Relaxed crystal structures

Co24Ni5 (I-43m), relaxed in r2SCAN:
{"group": "I-43m", "cell": {"a": 8.572}, "sites": [["Co", "24g", 0.0911, 0.0911, 0.2817], ["Co", "24g", 0.142, 0.142, 0.5377], ["Ni", "2a", 0, 0, 0], ["Ni", "8c", 0.3211, 0.3211, 0.3211]]}

Ti5Mn7 (P-3m1), relaxed in r2SCAN:
{"group": "P-3m1", "cell": {"a": 5.081, "c": 7.693}, "sites": [["Ti", "1a", 0, 0, 0], ["Ti", "2d", "1/3", "2/3", 0.0647], ["Ti", "2d", "1/3", "2/3", 0.4388], ["Mn", "1b", 0, 0, 0.5], ["Mn", "6i", 0.1721, 0.8279, 0.7408]]}

MnZn5 (P-62m), relaxed in r2SCAN:
{"group": "P-62m", "cell": {"a": 4.798, "c": 4.268}, "sites": [["Mn", "1a", 0, 0, 0], ["Zn", "2c", "1/3", "2/3", 0], ["Zn", "3g", 0.3468, 0, 0.5]]}

FeRh7 (Fm-3m), relaxed in r2SCAN:
{"group": "Fm-3m", "cell": {"a": 7.579}, "sites": [["Fe", "4a", 0, 0, 0], ["Rh", "4b", 0.5, 0.5, 0.5], ["Rh", "24d", 0, 0.25, 0.25]]}

FeRh7 (P4332), relaxed in r2SCAN:
{"group": "P4_332", "cell": {"a": 7.577}, "sites": [["Fe", "4a", 0.125, 0.125, 0.125], ["Rh", "4b", 0.625, 0.625, 0.625], ["Rh", "12d", 0.125, 0.3728, 0.8772], ["Rh", "12d", 0.125, 0.6253, 0.6247]]}
